Relaxed structures from a DFT study of interstitial H in a stack of monoclinic HfO2(010) between W(110) electrodes with 5.6 more O per nm²

They can include metastable forms and reference structures, such as a clean host or a free molecule. Learned potentials proposed many of the starting structures, and made any amorphous part.

A periodic cell (HHf56O124W75), relaxed in r2SCAN:
256
Lattice="10.59 0 0 -1.6816 10.0883 0 -0.566 0.2273 30.3975" pbc="T T T"
W 2.517 0.903 0.042
W 2.956 6.194 -0.002
W 5.665 6.869 0.027
W 10.472 0.106 0.142
W 2.667 3.526 0.066
W 0.245 5.518 0.09
W 3.068 8.837 0.074
W 6.398 0.478 2.148
W 9.101 1.151 2.218
W 3.958 2.491 2.228
W 6.654 3.163 2.159
W 9.351 3.83 2.208
W 1.449 4.502 2.247
W 4.181 5.18 2.204
W 6.889 5.856 2.16
W -1.015 6.54 2.205
W 1.686 7.184 2.246
W 4.44 7.88 2.159
W 7.148 8.546 2.179
W -0.73 9.216 2.246
W 1.988 9.877 2.201
W 1.215 1.829 2.266
W 2.425 0.805 4.449
W 5.162 1.482 4.394
W 7.865 2.149 4.437
W 2.7 3.496 4.439
W 5.425 4.166 4.413
W 8.131 4.844 4.449
W 2.96 6.185 4.417
W 5.669 6.852 4.424
W 8.378 7.528 4.445
W 3.219 8.884 4.418
W 5.923 9.543 4.43
W 10.311 0.133 4.464
W -0.031 2.831 4.455
W 0.232 5.509 4.485
W 0.493 8.201 4.456
W 3.913 2.471 6.618
W 4.182 5.148 6.637
W 2.032 9.883 6.625
W 6.382 0.447 6.68
W 9.098 1.144 6.711
W 1.205 1.813 6.654
W 6.643 3.165 6.65
W 9.345 3.833 6.738
W 1.451 4.492 6.673
W 6.91 5.838 6.657
W 1.75 7.197 6.677
W 4.438 7.846 6.67
W 7.156 8.541 6.691
W -0.745 9.192 6.71
W -1.003 6.506 6.759
W 2.416 0.766 8.825
W 5.14 1.533 8.818
W 5.32 4.174 8.771
W 5.608 6.888 8.779
W 0.627 8.249 8.759
W 5.853 9.593 8.835
W 10.342 0.157 8.883
W 7.744 2.137 8.912
W 2.662 3.37 8.898
W 2.927 6.058 8.853
W -0.013 2.85 8.956
W 8.054 4.795 8.993
W 0.376 5.5 8.954
W 8.228 7.487 9.003
W 3.187 8.822 8.98
O -0.469 7.156 10.114
O 4.919 8.302 10.199
O -0.773 4.486 10.295
O 4.701 5.695 10.386
O 8.163 8.957 10.478
O 7.807 0.744 10.585
O -0.267 1.513 10.633
O 7.787 3.376 10.633
O 1.821 5.865 10.655
O 7.651 6.221 10.695
O 2.062 8.494 10.742
O 2.415 0.654 10.829
O 5.093 0.902 10.765
O 3.063 3.327 10.903
Hf 6.543 2.06 11.645
Hf 1.433 2.203 11.642
Hf 5.933 7.129 11.711
Hf 0.715 7.238 11.813
Hf 7.64 10.176 12.021
Hf 8.403 4.82 12.072
Hf 3.162 4.957 12.069
Hf 2.235 10.093 12.156
O 6.015 8.904 12.647
O 6.637 3.88 12.726
O 1.416 3.957 12.718
O 0.623 8.914 12.866
O -0.711 6.23 12.955
O 4.604 6.307 13.012
O 0.109 1.275 13.121
O 7.991 1.328 13.144
O 5.369 1.276 13.227
O 1.965 6.348 13.229
O 7.215 6.277 13.218
O 2.717 1.358 13.257
O 9.343 3.819 13.528
O 3.297 8.866 13.468
O 8.515 8.924 13.47
O 4.025 3.897 13.593
Hf 4.957 9.943 14.204
Hf 0.493 4.915 14.255
Hf 5.771 4.917 14.286
Hf -0.382 10.006 14.267
Hf 9.323 2.13 14.679
Hf 4.029 2.168 14.741
Hf 3.21 7.205 14.725
Hf 8.484 7.226 14.651
O 0.503 3.141 15.244
O -0.394 8.249 15.303
O 4.976 8.227 15.302
O 5.788 3.204 15.37
O 7.911 0.745 15.678
O 2.619 0.756 15.717
O -0.887 5.802 15.715
O 1.759 5.823 15.694
O 7.066 5.791 15.722
O -0.043 0.742 15.788
O 5.28 0.742 15.797
O 4.412 5.818 15.798
O 7.583 8.234 16.139
O 2.281 8.29 16.11
O 3.108 3.206 16.192
O 8.47 3.182 16.16
Hf 1.384 2.143 16.822
Hf 6.715 2.129 16.849
Hf 0.537 7.2 16.817
Hf 5.851 7.155 16.842
Hf 8.482 4.924 17.278
Hf 2.309 9.979 17.281
Hf 7.599 9.956 17.279
Hf 3.069 4.894 17.413
O 1.225 3.946 17.722
O 6.81 3.857 17.947
O 5.856 8.91 17.91
O 0.529 8.979 17.875
O 5.457 1.232 18.309
O 0.125 1.27 18.299
O -0.736 6.331 18.273
O 4.562 6.288 18.331
O 1.853 6.536 18.295
O 2.772 1.308 18.373
O 8.084 1.259 18.374
O 7.219 6.318 18.367
O 4.294 3.711 18.564
O 9.374 3.896 18.778
O 3.211 8.921 18.764
O 8.498 8.927 18.765
H 2.58 4.756 19.31
Hf 0.612 4.938 19.413
Hf 5.825 4.9 19.4
Hf -0.329 9.988 19.416
Hf 4.97 9.951 19.431
Hf 4.098 2.142 19.846
Hf 3.19 7.153 19.839
Hf 8.527 7.177 19.849
Hf 9.373 2.171 19.851
O 0.558 3.178 20.47
O 5.819 3.197 20.544
O 4.954 8.222 20.516
O -0.338 8.256 20.505
O 2.651 0.738 20.879
O 7.943 0.742 20.902
O 7.099 5.806 20.884
O -0.003 0.769 20.998
O 5.305 0.76 20.987
O -0.839 5.811 20.962
O 4.452 5.78 20.959
O 1.757 5.892 20.953
O 3.159 3.202 21.296
O 8.461 3.19 21.346
O 2.319 8.27 21.346
O 7.625 8.241 21.364
Hf 1.439 2.127 22
Hf 6.733 2.133 22.023
Hf 0.565 7.22 22.008
Hf 5.884 7.198 21.996
Hf 3.161 4.945 22.404
Hf 8.469 4.948 22.428
Hf 2.35 9.979 22.449
Hf 7.622 9.976 22.465
O 1.437 3.877 23.059
O 6.747 3.869 23.119
O 5.885 8.92 23.146
O 0.599 8.936 23.154
O 0.145 1.249 23.548
O 2.801 1.297 23.493
O 5.458 1.273 23.533
O 1.963 6.341 23.526
O -0.706 6.355 23.487
O 4.611 6.354 23.482
O 8.088 1.265 23.569
O 7.26 6.332 23.555
O 4.104 3.904 23.857
O 9.375 3.875 23.875
O 3.261 8.926 23.954
O 8.505 8.921 24.001
Hf 0.535 4.942 24.527
Hf 5.838 4.96 24.548
Hf -0.334 9.928 24.597
Hf 4.97 9.942 24.64
Hf 4.013 2.194 24.992
Hf 9.307 2.177 25.044
Hf 3.273 7.164 25.032
Hf 8.543 7.179 25.101
O 0.42 3.229 25.636
O 5.656 3.327 25.76
O -0.373 8.278 25.85
O 4.956 8.258 25.851
O 2.561 0.797 25.964
O 1.881 5.764 25.964
O 7.158 5.785 26.048
O 7.847 0.789 26.102
O -0.778 5.783 26.073
O 4.517 5.811 26.132
O 5.197 0.907 26.302
O 2.979 3.234 26.352
O 8.232 3.264 26.364
O 2.275 8.318 26.404
O -0.156 0.869 26.475
O 7.508 8.278 26.577
Hf 0.774 7.021 27.139
Hf 6.598 2.337 27.228
Hf 5.977 6.983 27.203
Hf 1.27 2.348 27.256
Hf 2.053 10.013 27.437
Hf 7.404 9.984 27.627
Hf 3.493 4.737 27.681
Hf 8.874 4.766 27.696
O -0.498 3.155 28.289
O 2.433 6.359 28.415
O 2.319 1.045 28.456
O 1.93 3.789 28.497
O -0.227 5.946 28.495
O 7.516 1.03 28.634
O 4.804 3.048 28.576
O 7.686 6.323 28.626
O 1.028 8.576 28.632
O 7.315 3.701 28.709
O 5.069 5.78 28.69
O 5.938 8.38 28.836
O -1.811 9.048 29
O 3.412 10.228 29.032
W 4.616 1.764 30.35
W -0.517 2.993 30.269
W 7.833 7.681 30.288
W -0.121 8.478 30.327
W 5.412 9.826 30.299
W 7.455 2.347 30.374
W 4.829 4.385 30.352
W 7.594 5.046 30.362

A periodic cell (HHf56O124W75), relaxed in r2SCAN:
256
Lattice="10.59 0 0 -1.6816 10.0883 0 -0.566 0.2273 30.3975" pbc="T T T"
W 2.509 0.899 0.042
W 5.653 6.863 0.032
W 10.466 0.106 0.145
W 2.657 3.521 0.066
W 0.233 5.515 0.088
W 3.061 8.832 0.074
W 6.39 0.474 2.149
W 9.093 1.148 2.218
W 3.95 2.487 2.229
W 6.646 3.159 2.159
W 9.342 3.826 2.207
W 1.44 4.499 2.246
W 4.172 5.176 2.205
W 6.882 5.853 2.159
W -1.023 6.537 2.206
W 1.677 7.18 2.245
W 4.43 7.876 2.161
W 7.139 8.543 2.178
W -0.739 9.212 2.245
W 1.98 9.872 2.201
W 1.207 1.826 2.268
W 2.418 0.801 4.45
W 5.154 1.478 4.394
W 7.858 2.146 4.437
W 2.692 3.493 4.439
W 5.418 4.163 4.413
W 8.123 4.841 4.449
W 2.952 6.181 4.417
W 5.662 6.848 4.424
W 8.37 7.525 4.445
W 3.211 8.881 4.418
W 5.915 9.539 4.43
W 10.303 0.129 4.464
W -0.039 2.828 4.455
W 0.224 5.506 4.485
W 0.486 8.198 4.457
W 3.906 2.468 6.617
W 6.636 3.162 6.65
W 4.175 5.146 6.637
W 2.024 9.88 6.625
W 6.375 0.445 6.679
W 9.092 1.141 6.71
W 1.197 1.809 6.655
W 9.339 3.831 6.739
W 1.445 4.488 6.674
W 6.903 5.835 6.658
W 1.742 7.194 6.677
W 4.43 7.844 6.669
W 7.149 8.538 6.691
W -0.753 9.189 6.712
W -1.01 6.503 6.76
W 2.409 0.764 8.824
W 5.134 1.534 8.817
W 5.315 4.172 8.773
W 5.6 6.889 8.778
W 0.622 8.245 8.759
W 5.849 9.59 8.833
W 10.332 0.152 8.887
W 7.745 2.133 8.908
W 2.655 3.368 8.895
W 2.92 6.056 8.854
W -0.017 2.845 8.958
W 8.044 4.795 8.992
W 0.372 5.496 8.954
W 8.221 7.488 9.009
W 3.179 8.821 8.978
O -0.473 7.152 10.116
O 4.906 8.304 10.199
O -0.769 4.48 10.299
O 4.697 5.692 10.384
O 8.171 8.952 10.494
O 7.811 0.74 10.589
O -0.267 1.512 10.644
O 7.789 3.373 10.628
O 1.816 5.862 10.665
O 7.662 6.212 10.698
O 2.054 8.491 10.744
O 2.407 0.65 10.831
O 5.091 0.892 10.759
O 3.051 3.329 10.905
Hf 6.544 2.056 11.629
Hf 1.433 2.204 11.646
Hf 5.946 7.133 11.694
Hf 0.71 7.238 11.812
Hf 9.329 0.094 12.027
Hf 8.413 4.813 12.07
Hf 3.16 4.958 12.066
Hf 2.232 10.091 12.147
O 6.025 8.905 12.644
O 1.424 3.947 12.75
O 6.652 3.874 12.721
O 0.628 8.909 12.878
O -0.71 6.229 12.962
O 4.609 6.309 12.998
O 0.116 1.285 13.143
O 7.999 1.333 13.15
O 5.372 1.273 13.217
O 2.72 1.358 13.25
O 1.961 6.347 13.238
O 7.223 6.276 13.214
O 9.357 3.814 13.533
O 3.304 8.87 13.463
O 8.524 8.928 13.483
O 4.035 3.893 13.579
Hf 4.974 9.952 14.195
Hf 0.482 4.917 14.261
Hf 5.781 4.913 14.261
Hf -0.375 10.007 14.276
Hf 9.326 2.135 14.701
Hf 4.039 2.159 14.722
Hf 3.223 7.216 14.692
Hf 8.484 7.234 14.656
O 0.478 3.187 15.338
O 5.782 3.2 15.348
O -0.375 8.237 15.323
O 4.985 8.229 15.289
O 2.629 0.757 15.704
O 7.921 0.751 15.675
O -0.902 5.805 15.729
O 1.757 5.794 15.716
O 7.054 5.81 15.711
O 5.294 0.733 15.781
O -0.029 0.75 15.796
O 4.412 5.814 15.758
O 2.298 8.238 16.124
O 7.599 8.25 16.149
O 3.129 3.214 16.186
O 8.423 3.2 16.153
Hf 6.695 2.129 16.846
Hf 0.544 7.203 16.84
Hf 5.862 7.188 16.848
Hf 1.407 2.148 16.856
Hf 3.121 4.948 17.285
Hf 8.418 4.947 17.256
Hf 2.337 9.954 17.264
Hf 7.604 9.982 17.291
O 1.385 3.884 17.948
O 6.677 3.891 17.905
O 0.567 8.924 17.917
O 5.857 8.938 17.909
O 2.819 1.218 18.269
O 0.11 1.316 18.299
O 5.415 1.274 18.304
O -0.743 6.327 18.272
O 4.568 6.31 18.286
O 8.054 1.283 18.371
O 1.915 6.346 18.364
O 7.215 6.339 18.367
O 9.322 3.886 18.724
O 3.998 3.892 18.783
O 3.226 8.918 18.762
O 8.521 8.967 18.761
Hf 0.452 4.943 19.432
Hf 5.776 4.905 19.437
Hf 4.952 9.993 19.438
Hf -0.299 10.063 19.449
Hf 3.947 2.124 19.854
H 1.862 2.154 19.942
Hf 9.328 2.182 19.883
Hf 3.213 7.187 19.86
Hf 8.505 7.239 19.855
O 5.75 3.182 20.501
O 4.976 8.244 20.507
O -0.329 8.268 20.506
O 0.267 3.374 20.697
O 7.94 0.76 20.904
O 1.781 5.79 20.863
O 7.063 5.828 20.879
O -0.892 5.86 20.949
O 2.755 0.517 20.959
O -0.006 0.786 20.964
O 5.307 0.752 20.986
O 4.438 5.812 20.968
O 8.321 3.229 21.289
O 3.255 3.159 21.449
O 2.366 8.19 21.394
O 7.616 8.267 21.367
Hf 1.478 2.158 21.875
Hf 6.673 2.146 22.002
Hf 0.582 7.2 21.987
Hf 5.881 7.214 22.009
Hf 3.167 4.945 22.439
Hf 8.444 4.947 22.42
Hf 2.364 9.963 22.467
Hf 7.622 10.001 22.476
O 1.46 3.865 23.071
O 6.708 3.878 23.113
O 0.616 8.88 23.168
O 5.892 8.929 23.16
O 0.135 1.239 23.517
O 2.787 1.262 23.505
O 5.44 1.267 23.545
O -0.701 6.342 23.468
O 1.963 6.332 23.515
O 4.616 6.355 23.494
O 8.067 1.28 23.558
O 7.262 6.333 23.552
O 9.365 3.864 23.846
O 4.089 3.928 23.917
O 3.277 8.904 23.982
O 8.51 8.917 23.989
Hf 0.535 4.927 24.504
Hf 5.837 4.957 24.566
Hf -0.324 9.935 24.558
Hf 4.963 9.941 24.649
Hf 3.995 2.185 24.988
Hf 9.308 2.173 25.021
Hf 3.276 7.156 25.045
Hf 8.553 7.184 25.093
O 0.41 3.228 25.631
O 5.655 3.317 25.768
O -0.373 8.278 25.844
O 4.958 8.255 25.872
O 2.545 0.793 25.971
O 1.874 5.76 25.956
O 7.844 0.787 26.101
O -0.781 5.778 26.064
O 4.518 5.808 26.149
O 7.162 5.784 26.053
O 5.189 0.901 26.307
O 2.974 3.225 26.363
O 8.233 3.258 26.355
O 2.273 8.309 26.416
O -0.162 0.872 26.471
O 7.51 8.277 26.576
Hf 0.763 7.017 27.126
Hf 1.266 2.342 27.246
Hf 6.602 2.329 27.221
Hf 5.981 6.978 27.209
Hf 2.042 10.008 27.434
Hf 7.409 9.986 27.615
Hf 3.487 4.729 27.686
Hf 8.87 4.762 27.684
O -0.505 3.152 28.29
O 2.423 6.35 28.417
O 2.309 1.043 28.461
O 1.921 3.78 28.501
O -0.235 5.946 28.492
O 7.518 1.02 28.635
O 4.797 3.043 28.588
O 7.683 6.315 28.625
O 1.02 8.57 28.637
O 7.312 3.695 28.705
O 5.064 5.776 28.698
O 5.957 8.364 28.862
O -1.819 9.051 28.999
O 3.405 10.223 29.033
W 4.609 1.757 30.35
W -0.525 2.992 30.266
W 7.821 7.68 30.281
W -0.132 8.474 30.325
W 5.399 9.824 30.3
W 7.45 2.343 30.37
W 4.822 4.379 30.355
W 7.589 5.041 30.357
W 2.382 6.416 30.392

A periodic cell (HHf56O124W75), relaxed in r2SCAN:
256
Lattice="10.59 0 0 -1.6816 10.0883 0 -0.566 0.2273 30.3975" pbc="T T T"
W 2.514 0.903 0.045
W 2.954 6.196 -0.002
W 5.688 6.892 0.005
W 10.462 0.086 0.121
W 2.669 3.524 0.066
W 0.266 5.512 0.091
W 3.063 8.841 0.073
W 6.399 0.475 2.142
W 4.452 7.881 2.148
W 9.104 1.147 2.22
W 3.961 2.49 2.229
W 6.657 3.161 2.168
W 9.358 3.827 2.213
W 1.457 4.499 2.247
W 4.191 5.184 2.193
W 6.891 5.852 2.175
W -1.004 6.533 2.207
W 7.16 8.543 2.187
W 1.994 9.878 2.201
W 1.217 1.825 2.26
W 1.698 7.183 2.251
W -0.72 9.216 2.252
W 5.167 1.48 4.394
W 7.869 2.145 4.435
W 2.705 3.493 4.437
W 5.427 4.163 4.417
W 2.967 6.184 4.415
W 5.673 6.851 4.421
W 3.225 8.882 4.416
W 5.927 9.541 4.428
W 10.317 0.13 4.465
W 2.43 0.803 4.452
W -0.025 2.827 4.457
W 8.137 4.843 4.45
W 0.24 5.505 4.493
W 8.384 7.526 4.451
W 0.497 8.198 4.456
W 3.915 2.469 6.619
W 4.186 5.146 6.636
W 2.033 9.88 6.625
W 6.385 0.446 6.677
W 9.104 1.141 6.706
W 1.209 1.809 6.659
W 6.645 3.163 6.652
W 9.35 3.828 6.741
W 1.456 4.487 6.672
W 6.913 5.837 6.66
W 1.755 7.194 6.675
W 4.439 7.845 6.665
W 7.153 8.536 6.69
W -0.745 9.188 6.716
W -0.999 6.502 6.763
W 2.422 0.76 8.823
W 5.141 1.533 8.82
W 5.331 4.17 8.772
W 2.922 6.055 8.847
W 5.6 6.888 8.784
W 0.625 8.243 8.753
W 5.86 9.591 8.83
W 10.33 0.147 8.883
W 7.767 2.125 8.902
W 2.673 3.369 8.895
W 0.378 5.494 8.947
W -0.002 2.839 8.962
W 8.048 4.801 8.986
W 8.219 7.491 9.017
W 3.183 8.819 8.972
O -0.458 7.153 10.124
O 4.905 8.316 10.201
O -0.749 4.482 10.314
O 4.717 5.702 10.437
O 8.189 8.94 10.522
O 7.822 0.737 10.612
O 7.807 3.378 10.628
O -0.258 1.515 10.658
O 1.838 5.86 10.684
O 7.697 6.215 10.72
O 5.085 0.911 10.771
O 2.086 8.489 10.774
O 2.412 0.635 10.856
O 3.079 3.324 10.918
Hf 6.549 2.067 11.594
Hf 1.455 2.209 11.618
Hf 5.97 7.137 11.656
Hf 0.736 7.244 11.794
Hf 9.345 0.104 12.013
Hf 8.442 4.808 12.05
Hf 3.196 4.971 12.04
Hf 2.247 10.092 12.146
O 6.687 3.87 12.731
O 6.043 8.909 12.653
O 1.458 3.939 12.761
O 0.657 8.898 12.907
O -0.687 6.239 12.985
O 4.635 6.321 13.023
O 0.137 1.291 13.155
O 5.399 1.273 13.229
O 8.025 1.339 13.169
O 1.983 6.345 13.247
O 7.243 6.278 13.223
O 2.741 1.352 13.279
O 9.388 3.823 13.545
O 3.329 8.874 13.477
O 8.548 8.934 13.501
O 4.067 3.897 13.584
Hf 0.514 4.913 14.232
Hf 5.81 4.918 14.23
Hf 5.009 9.946 14.162
Hf -0.355 10.008 14.261
Hf 8.513 7.224 14.628
Hf 9.353 2.132 14.677
Hf 4.068 2.166 14.705
Hf 3.251 7.217 14.673
O -0.358 8.244 15.34
O 5.004 8.233 15.298
O 0.501 3.192 15.351
O 5.808 3.208 15.357
O 7.942 0.743 15.683
O 2.638 0.757 15.743
O -0.875 5.805 15.742
O 1.782 5.792 15.728
O 7.076 5.794 15.723
O 5.305 0.742 15.806
O -0.013 0.755 15.808
O 4.433 5.815 15.771
O 2.311 8.242 16.134
O 7.612 8.232 16.148
O 3.154 3.205 16.2
O 8.445 3.193 16.16
Hf 6.726 2.132 16.811
Hf 1.416 2.155 16.843
Hf 0.554 7.185 16.807
Hf 5.873 7.175 16.82
Hf 8.429 4.942 17.24
Hf 2.32 9.962 17.235
Hf 3.143 4.947 17.266
Hf 7.616 9.966 17.258
O 1.416 3.889 17.949
O 6.702 3.871 17.933
O 0.571 8.922 17.917
O 5.87 8.92 17.906
O 0.146 1.276 18.317
O 5.444 1.274 18.311
O -0.741 6.33 18.269
O 4.575 6.305 18.298
O 2.799 1.264 18.36
O 8.086 1.265 18.371
O 1.917 6.34 18.371
O 7.217 6.323 18.376
O 9.343 3.882 18.74
O 4.039 3.869 18.781
O 3.227 8.938 18.753
O 8.506 8.939 18.767
Hf 5.794 4.917 19.429
Hf 0.451 4.954 19.4
Hf -0.322 9.977 19.416
Hf 4.997 9.953 19.423
Hf 4.139 2.048 19.779
Hf 3.208 7.202 19.846
Hf 9.355 2.151 19.861
Hf 8.49 7.201 19.857
O 0.505 3.204 20.514
O 5.767 3.181 20.543
H 2.64 3.823 20.461
O -0.344 8.249 20.508
O 4.973 8.23 20.501
O 7.934 0.747 20.898
O 2.646 0.815 20.87
O -0.871 5.814 20.945
O 1.783 5.787 20.862
O 7.067 5.81 20.883
O 5.295 0.731 20.977
O -0.021 0.761 21.008
O 4.424 5.817 20.982
O 3.065 3.316 21.171
O 8.424 3.2 21.316
O 2.298 8.249 21.333
O 7.61 8.247 21.367
Hf 6.717 2.133 22.038
Hf 0.559 7.193 22.002
Hf 5.878 7.206 22.027
Hf 1.349 2.101 22.063
Hf 8.447 4.937 22.45
Hf 3.158 5.048 22.501
Hf 2.33 9.976 22.468
Hf 7.593 9.969 22.496
O 1.452 3.884 23.071
O 6.732 3.87 23.116
O 0.561 8.938 23.121
O 5.853 8.933 23.138
O 2.785 1.329 23.441
O 5.427 1.268 23.507
O -0.717 6.337 23.459
O 7.238 6.332 23.549
O 1.944 6.378 23.497
O 4.59 6.359 23.498
O 0.116 1.238 23.551
O 8.06 1.271 23.572
O 4.099 3.878 23.795
O 9.357 3.848 23.859
O 3.226 8.926 23.942
O 8.471 8.909 24.003
Hf 0.493 4.922 24.551
Hf 5.823 4.954 24.578
Hf -0.365 9.897 24.624
Hf 4.935 9.962 24.672
Hf 3.975 2.19 25.01
Hf 9.262 2.155 25.102
Hf 3.258 7.191 25.078
Hf 8.511 7.172 25.131
O 0.38 3.215 25.639
O 5.619 3.311 25.74
O 4.943 8.248 25.804
O -0.386 8.259 25.832
O 2.56 0.772 25.922
O 1.852 5.776 25.923
O 7.139 5.766 26.041
O 7.824 0.772 26.107
O -0.805 5.773 26.062
O 4.496 5.802 26.129
O 5.178 0.892 26.268
O 2.935 3.23 26.336
O 8.184 3.267 26.363
O 2.261 8.325 26.405
O -0.194 0.848 26.474
O 7.507 8.254 26.578
Hf 0.77 7.006 27.162
Hf 5.959 6.987 27.229
Hf 1.201 2.348 27.303
Hf 6.552 2.348 27.267
Hf 2.028 10.019 27.46
Hf 3.491 4.71 27.703
Hf 8.833 4.773 27.717
Hf 7.351 9.95 27.691
O -0.534 3.163 28.279
O 2.285 1.041 28.426
O 2.431 6.353 28.392
O 4.795 3.039 28.526
O 1.906 3.798 28.493
O -0.243 5.925 28.485
O 7.482 1.06 28.634
O 7.647 6.344 28.639
O 1.005 8.571 28.601
O 7.286 3.714 28.706
O 5.058 5.779 28.69
O 5.754 8.473 28.666
O -1.812 9.012 29.018
O 3.38 10.253 29.023
W -0.532 2.984 30.282
W -0.098 8.475 30.341
W 5.444 9.807 30.282
W 4.605 1.776 30.357
W 7.44 2.353 30.387
W 4.833 4.393 30.359
W 7.586 5.042 30.381
W 7.867 7.669 30.372
